Relaxed crystal structures

InNbS2 (P-6m2), relaxed in r2SCAN+rVV10:
{"group": "P-6m2", "cell": {"a": 3.35, "c": 8.117}, "sites": [["In", "1a", 0, 0, 0], ["Nb", "1b", 0, 0, 0.5], ["S", "2h", "1/3", "2/3", 0.3071]]}

Pr3InO (Pm-3m), relaxed in r2SCAN+rVV10:
{"group": "Pm-3m", "cell": {"a": 4.997}, "sites": [["Pr", "3c", 0, 0.5, 0.5], ["In", "1a", 0, 0, 0], ["O", "1b", 0.5, 0.5, 0.5]]}

Nd3InC (Pm-3m), relaxed in r2SCAN+rVV10:
{"group": "Pm-3m", "cell": {"a": 5.111}, "sites": [["Nd", "3c", 0, 0.5, 0.5], ["In", "1a", 0, 0, 0], ["C", "1b", 0.5, 0.5, 0.5]]}

Nd2Ni2In (P4/mbm), relaxed in r2SCAN+rVV10:
{"group": "P4/mbm", "cell": {"a": 7.466, "c": 3.795}, "sites": [["Nd", "4g", 0.1781, 0.6781, 0], ["Ni", "4h", 0.3836, 0.8836, 0.5], ["In", "2b", 0, 0, 0.5]]}

Tm3InN (Pm-3m), relaxed in r2SCAN+rVV10:
{"group": "Pm-3m", "cell": {"a": 4.682}, "sites": [["Tm", "3c", 0, 0.5, 0.5], ["In", "1a", 0, 0, 0], ["N", "1b", 0.5, 0.5, 0.5]]}

YNiIn (P-62m), relaxed in r2SCAN+rVV10:
{"group": "P-62m", "cell": {"a": 7.402, "c": 3.748}, "sites": [["Y", "3f", 0.4113, 0, 0], ["Ni", "1a", 0, 0, 0], ["Ni", "2d", "1/3", "2/3", 0.5], ["In", "3g", 0.7467, 0, 0.5]]}

Zr4Co2In5 (P2/m), relaxed in r2SCAN+rVV10:
{"group": "P2/m", "cell": {"a": 7.476, "b": 3.255, "c": 9.092, "beta": 94.74}, "sites": [["Zr", "2m", 0.2953, 0, 0.5608], ["Zr", "2m", 0.3183, 0, 0.1534], ["Co", "2n", 0.4258, 0.5, 0.3659], ["In", "1b", 0, 0.5, 0], ["In", "2n", 0.0417, 0.5, 0.3302], ["In", "2n", 0.3392, 0.5, 0.8564]]}

Dy5Ni2In4 (Pbam), relaxed in r2SCAN+rVV10:
{"group": "Pbam", "cell": {"a": 7.877, "b": 17.762, "c": 3.562}, "sites": [["Dy", "2a", 0, 0, 0], ["Dy", "4g", 0.117, 0.4131, 0], ["Dy", "4g", 0.2461, 0.2222, 0], ["Ni", "4h", 0.025, 0.3047, 0.5], ["In", "4h", 0.0708, 0.8478, 0.5], ["In", "4h", 0.2071, 0.5705, 0.5]]}

Dy2Ni2In (P4/mbm), relaxed in r2SCAN+rVV10:
{"group": "P4/mbm", "cell": {"a": 7.317, "c": 3.595}, "sites": [["Dy", "4g", 0.1758, 0.6758, 0], ["Ni", "4h", 0.3812, 0.8812, 0.5], ["In", "2b", 0, 0, 0.5]]}

PrCuIn (P-62m), relaxed in r2SCAN+rVV10:
{"group": "P-62m", "cell": {"a": 7.484, "c": 4.17}, "sites": [["Pr", "3f", 0.4148, 0, 0], ["Cu", "1a", 0, 0, 0], ["Cu", "2d", "1/3", "2/3", 0.5], ["In", "3g", 0.7558, 0, 0.5]]}

HoMgIn (P-62m), relaxed in r2SCAN+rVV10:
{"group": "P-62m", "cell": {"a": 7.439, "c": 4.629}, "sites": [["Ho", "3f", 0.4353, 0, 0], ["Mg", "3g", 0.7587, 0, 0.5], ["In", "1a", 0, 0, 0], ["In", "2d", "1/3", "2/3", 0.5]]}
